Relaxed point defects in AlSb2 (Cmc21)

Each is one defect in a periodic cell, named by the atoms that it adds and removes. Nearby atoms may have rearranged, and its site needn't be the most stable one. Unless it was free, the lattice is the bulk crystal's, which may come from another functional.

One interstitial Sb atom (Al16Sb33, charge +2, atomic moments summing to 0.5 μB), loosely relaxed in r2SCAN+rVV10:
49
Lattice="8.6048 0 -6.011 8.6048 0 6.011 2.1512 -14.7345 -6.011" pbc="T T T"
Al 8.738 -10.658 -9.109
Sb 10.911 -10.662 -7.554
Sb 6.721 -10.493 -7.371
Sb 10.832 -6.267 -7.402
Sb 5.446 -13.65 -6.851
Sb 10.112 -13.313 -6.693
Sb 14.991 -13.204 -6.192
Al 10.877 -8.517 -5.933
Al 6.594 -8.298 -5.907
Al 10.814 -4.046 -5.927
Sb 7.715 -12.403 -5.401
Sb 4.39 -8.551 -4.474
Sb 13.046 -8.637 -4.398
Sb 8.734 -8.496 -4.394
Sb 8.612 -4.076 -4.446
Sb 12.993 -4.088 -4.427
Sb 4.14 -13.298 -4.328
Sb 17.006 -13.102 -4.154
Sb 10.394 -13.488 -3.865
Sb 13.226 -13.267 -3.832
Sb 4.427 -1.701 -3.285
Al 4.428 -10.87 -3.16
Al 8.763 -10.886 -3.177
Sb 12.932 -1.515 -3.157
Sb 8.632 -1.548 -3.116
Al 13.009 -6.358 -2.998
Al 17.303 -6.278 -2.957
Al 4.346 -6.392 -2.943
Al 8.675 -6.287 -2.936
Al 13.045 -10.818 -2.776
Sb 6.596 -10.749 -1.594
Sb 10.857 -6.234 -1.482
Sb 15.147 -6.167 -1.467
Sb 10.77 -10.647 -1.393
Sb 6.497 -6.308 -1.439
Sb 2.311 -1.71 -1.336
Sb 6.439 -1.649 -1.24
Sb 10.788 -1.554 -1.217
Sb 14.988 -1.502 -1.139
Al 6.48 -4.038 -0.058
Al 10.848 -3.973 -0.099
Sb 10.498 -13.183 -0.044
Al 6.532 -8.56 -0.015
Al 10.838 -8.4 0.033
Al 15.081 -3.952 -0.033
Sb 8.681 -4.146 1.444
Sb 8.674 -8.434 1.503
Sb 12.947 -4.255 1.505
Sb 8.56 -1.672 2.979

One interstitial Sb atom (Al16Sb33, charge -2, atomic moments summing to 0.3 μB), relaxed in r2SCAN+rVV10:
49
Lattice="8.6048 0 -6.011 8.6048 0 6.011 2.1512 -14.7345 -6.011" pbc="T T T"
Al 8.628 -10.746 -9.124
Sb 6.488 -10.587 -7.565
Sb 10.771 -10.598 -7.553
Sb 10.825 -6.269 -7.637
Al 10.895 -3.945 -6.363
Sb 6.437 -13.115 -6.186
Sb 10.733 -13.138 -6.195
Sb 15.035 -13.098 -6.228
Al 6.515 -8.398 -6.073
Al 10.735 -8.405 -6.064
Sb 8.66 -4.261 -5.03
Sb 4.341 -8.52 -4.585
Sb 12.907 -8.543 -4.581
Sb 12.828 -4.211 -4.554
Sb 7.879 -1.44 -4.624
Sb 8.627 -8.39 -4.467
Sb 12.901 -13.155 -4.26
Sb 17.173 -13.144 -4.272
Sb 4.292 -13.182 -4.198
Sb 8.577 -13.107 -4.241
Sb 12.749 -1.608 -3.372
Sb 4.625 -1.5 -3.218
Al 12.918 -10.757 -3.104
Al 4.31 -10.748 -3.124
Al 8.646 -10.699 -3.124
Al 12.819 -6.392 -3.073
Al 4.392 -6.346 -3.1
Al 17.212 -6.287 -3.066
Al 8.62 -6.077 -3.073
Sb 8.517 -2.583 -2.133
Sb 6.479 -10.556 -1.574
Sb 14.998 -6.258 -1.621
Sb 10.786 -10.62 -1.531
Sb 6.486 -6.128 -1.504
Sb 10.744 -6.126 -1.478
Sb 15.004 -1.565 -1.511
Sb 2.262 -1.505 -1.375
Sb 10.924 -1.41 -1.119
Sb 6.231 -1.344 -0.809
Al 14.995 -3.951 -0.288
Sb 10.789 -13.235 -0.154
Al 6.483 -8.375 -0.062
Al 10.766 -8.395 -0.076
Al 6.413 -3.888 -0.018
Al 10.886 -3.861 -0.023
Sb 8.654 -4.098 1.444
Sb 8.629 -8.496 1.476
Sb 13.042 -4.105 1.515
Sb 8.707 -1.546 2.721

Al in place of one Sb atom (Al17Sb31, charge -2), relaxed in r2SCAN+rVV10:
48
Lattice="8.6048 0 -6.011 8.6048 0 6.011 2.1512 -14.7345 -6.011" pbc="T T T"
Al 8.601 -10.765 -9.1
Sb 10.768 -10.727 -7.53
Sb 6.487 -10.593 -7.51
Sb 10.741 -6.248 -7.51
Sb 6.321 -13.219 -6.232
Sb 14.966 -13.243 -6.132
Al 10.758 -8.482 -6.058
Al 10.753 -3.975 -6.1
Al 6.474 -8.419 -6.009
Al 10.713 -12.546 -5.579
Sb 8.59 -4.15 -4.558
Sb 4.321 -8.517 -4.475
Sb 8.625 -8.526 -4.477
Sb 12.917 -8.511 -4.509
Sb 12.908 -4.113 -4.53
Sb 8.485 -13.203 -4.309
Sb 4.225 -13.165 -4.245
Sb 12.854 -13.206 -4.171
Sb 17.149 -13.172 -4.229
Sb 8.694 -1.6 -3.263
Sb 4.402 -1.573 -3.193
Sb 12.975 -1.565 -3.202
Al 4.352 -10.779 -3.06
Al 8.608 -10.812 -3.098
Al 12.95 -10.769 -3.073
Al 4.283 -6.294 -3.03
Al 8.573 -6.314 -3.012
Al 12.878 -6.303 -3.027
Al 17.172 -6.309 -3.011
Sb 6.495 -10.65 -1.475
Sb 10.773 -10.609 -1.531
Sb 6.422 -6.178 -1.477
Sb 10.733 -6.192 -1.481
Sb 15.017 -6.22 -1.478
Sb 6.585 -1.464 -1.253
Sb 2.234 -1.57 -1.236
Sb 10.788 -1.496 -1.249
Sb 15.13 -1.532 -1.246
Sb 10.688 -13.155 -0.16
Al 6.457 -3.878 -0.094
Al 10.733 -3.906 -0.08
Al 15.039 -3.935 -0.104
Al 6.469 -8.412 -0.035
Al 10.774 -8.416 -0.015
Sb 8.616 -8.501 1.51
Sb 8.588 -4.111 1.495
Sb 12.894 -4.113 1.471
Sb 8.699 -1.566 2.813

Sb in place of one Al atom (Al15Sb33, charge -2), loosely relaxed in r2SCAN+rVV10:
48
Lattice="8.6048 0 -6.011 8.6048 0 6.011 2.1512 -14.7345 -6.011" pbc="T T T"
Al 8.667 -10.789 -9.071
Sb 6.479 -10.583 -7.533
Sb 10.839 -10.599 -7.538
Sb 10.801 -6.186 -7.526
Sb 6.386 -13.151 -6.208
Sb 10.76 -13.138 -6.19
Sb 15.044 -13.126 -6.191
Al 10.771 -3.919 -6.13
Al 10.704 -8.402 -6.049
Al 6.354 -8.46 -5.9
Sb 4.003 -8.481 -4.709
Sb 8.57 -4.078 -4.631
Sb 8.601 -8.539 -4.471
Sb 12.907 -4.122 -4.535
Sb 12.79 -8.528 -4.419
Sb 8.558 -13.135 -4.323
Sb 12.891 -13.109 -4.264
Sb 17.069 -13.203 -4.151
Sb 4.388 -13.138 -4.123
Sb 4.379 -1.559 -3.29
Sb 12.94 -1.539 -3.292
Al 4.354 -10.626 -3.19
Sb 8.635 -1.575 -3.231
Al 4.321 -6.431 -3.095
Al 8.571 -6.254 -3.06
Al 8.753 -10.818 -2.963
Al 12.822 -10.78 -2.965
Al 12.912 -6.293 -2.992
Al 17.23 -6.236 -2.996
Sb 10.733 -5.878 -1.569
Sb 6.483 -10.582 -1.515
Sb 6.431 -6.257 -1.488
Sb 15.076 -6.269 -1.462
Sb 2.198 -1.531 -1.332
Sb 6.457 -1.545 -1.291
Sb 15.075 -1.526 -1.328
Sb 10.83 -1.44 -1.309
Sb 10.818 -11.19 -1.215
Sb 9.777 -8.48 -0.978
Al 6.402 -3.954 -0.154
Al 15.007 -3.926 -0.171
Al 10.77 -3.762 -0.001
Al 6.39 -8.44 0.083
Sb 10.739 -13.874 0.176
Sb 8.555 -4.078 1.457
Sb 12.935 -4.134 1.507
Sb 8.566 -8.485 1.594
Sb 8.636 -1.536 2.764

Sb in place of one Al atom (Al15Sb33, charge +1, atomic moments summing to 0.4 μB), loosely relaxed in r2SCAN+rVV10:
48
Lattice="8.6048 0 -6.011 8.6048 0 6.011 2.1512 -14.7345 -6.011" pbc="T T T"
Al 8.635 -10.791 -9.189
Sb 10.763 -10.615 -7.559
Sb 6.535 -10.621 -7.499
Sb 10.757 -6.205 -7.427
Sb 10.616 -13.245 -6.484
Sb 15.227 -13.224 -6.486
Sb 6.445 -13.191 -6.243
Al 6.426 -8.399 -5.994
Al 10.748 -8.435 -6.005
Al 10.741 -3.953 -5.987
Sb 12.917 -13.901 -4.832
Sb 4.299 -8.481 -4.457
Sb 8.598 -8.461 -4.487
Sb 12.903 -8.357 -4.469
Sb 8.646 -13.186 -4.378
Sb 17.178 -13.198 -4.376
Sb 8.586 -4.048 -4.422
Sb 12.91 -3.976 -4.432
Sb 4.306 -13.173 -4.314
Sb 12.917 -11.004 -3.279
Al 8.591 -10.774 -3.185
Al 4.312 -10.778 -3.12
Sb 4.299 -1.554 -3.099
Sb 8.593 -1.501 -3.081
Al 4.29 -6.278 -2.953
Al 8.567 -6.263 -2.958
Al 17.215 -6.288 -2.953
Sb 12.953 -1.451 -3.05
Al 12.895 -6.169 -2.943
Sb 6.465 -10.597 -1.545
Sb 10.693 -10.623 -1.497
Sb 10.733 -6.178 -1.451
Sb 6.425 -6.215 -1.415
Sb 15.054 -6.206 -1.446
Sb 2.154 -1.588 -1.186
Sb 6.435 -1.567 -1.181
Sb 10.748 -1.581 -1.165
Sb 15.096 -1.581 -1.142
Sb 10.788 -13.192 -0.228
Al 6.465 -8.431 0.022
Al 10.789 -8.385 -0.002
Al 10.742 -3.967 0.033
Al 15.063 -3.972 -0.006
Al 6.447 -3.946 -0.004
Sb 8.627 -8.48 1.522
Sb 8.59 -4.076 1.583
Sb 12.908 -4.088 1.563
Sb 8.612 -1.546 2.931

Sb in place of one Al atom (Al31Sb65, charge +2), relaxed in r2SCAN+rVV10:
96
Lattice="8.6048 0 -12.022 8.6048 0 12.022 -2.1512 -14.7345 6.011" pbc="T T T"
Sb 8.595 -1.519 -9.207
Sb 6.438 -6.227 -7.474
Sb 6.441 -1.565 -7.286
Sb 10.747 -1.553 -7.29
Sb 6.462 -13.199 -6.208
Al 6.441 -3.951 -6.088
Al 10.748 -3.929 -6.07
Al 6.449 -8.43 -6.005
Sb 8.592 -8.474 -4.467
Sb 4.293 -4.076 -4.512
Sb 8.587 -4.073 -4.507
Sb 4.304 -1.542 -3.198
Sb 8.585 -1.54 -3.19
Sb 12.907 -1.521 -3.203
Al 4.315 -10.762 -3.107
Al 8.633 -10.757 -3.093
Al 4.294 -6.264 -2.996
Al 8.606 -6.257 -2.985
Sb 6.467 -10.64 -1.521
Sb 10.769 -10.633 -1.498
Sb 2.146 -6.223 -1.462
Sb 6.441 -6.221 -1.463
Sb 10.752 -6.222 -1.461
Sb 2.14 -1.554 -1.29
Sb 6.441 -1.583 -1.266
Sb 10.75 -1.555 -1.285
Sb 15.049 -1.551 -1.273
Sb 6.527 -13.202 -0.25
Sb 10.783 -13.193 -0.212
Al 2.134 -3.939 -0.075
Al 10.758 -3.943 -0.076
Al 15.045 -3.942 -0.082
Al 2.082 -8.448 -0.025
Al 6.528 -8.444 -0.022
Al 10.773 -8.429 0.002
Al 6.46 -3.957 -0.049
Sb 4.305 -8.312 1.444
Sb 8.63 -8.465 1.548
Sb 12.91 -8.474 1.543
Sb -0.016 -4.062 1.5
Sb 4.291 -4.059 1.5
Sb 8.616 -4.068 1.511
Sb 12.905 -4.071 1.505
Sb 4.305 -13.3 1.632
Sb 8.632 -13.177 1.72
Sb 4.297 -1.513 2.818
Sb 8.596 -1.52 2.811
Sb 12.895 -1.523 2.81
Al -0.058 -10.769 2.856
Al 8.683 -10.77 2.856
Al 12.918 -10.757 2.904
Sb 4.31 -10.724 2.954
Al 8.62 -6.252 3.022
Al 12.898 -6.262 3.013
Al -0.025 -6.246 3.014
Al 4.294 -6.19 3.085
Sb 10.781 -10.638 4.52
Sb 15.057 -10.64 4.521
Sb 1.998 -10.627 4.614
Sb 6.63 -10.63 4.613
Sb 2.116 -6.205 4.552
Sb 6.47 -6.206 4.552
Sb 10.759 -6.224 4.556
Sb 10.747 -1.557 4.732
Sb 6.45 -1.55 4.736
Sb 2.176 -13.233 5.84
Sb 6.45 -13.235 5.844
Sb 10.765 -13.198 5.812
Al 10.743 -3.942 5.936
Al 10.765 -8.43 6.019
Al 6.452 -3.93 5.951
Al 2.164 -8.36 6.069
Al 6.444 -8.364 6.065
Sb 4.298 -4.068 7.516
Sb 8.605 -4.072 7.523
Sb 4.307 -8.481 7.578
Sb 8.62 -8.476 7.554
Sb 12.911 -8.477 7.554
Sb 0.005 -13.155 7.738
Sb 8.625 -13.157 7.741
Sb 12.915 -13.155 7.739
Sb 4.311 -13.158 7.769
Sb 8.584 -1.522 8.816
Al 8.599 -10.759 8.926
Al 4.315 -10.76 8.951
Al 4.299 -6.25 9.035
Al 8.591 -6.259 9.032
Sb 6.47 -10.632 10.524
Sb 10.77 -10.644 10.497
Sb 6.447 -6.226 10.562
Sb 6.441 -13.192 11.808
Sb 10.69 -13.204 11.768
Al 6.441 -8.431 12.026
Sb 8.588 -8.464 13.569
Sb 4.311 -13.156 13.747
Sb 8.591 -13.177 13.742
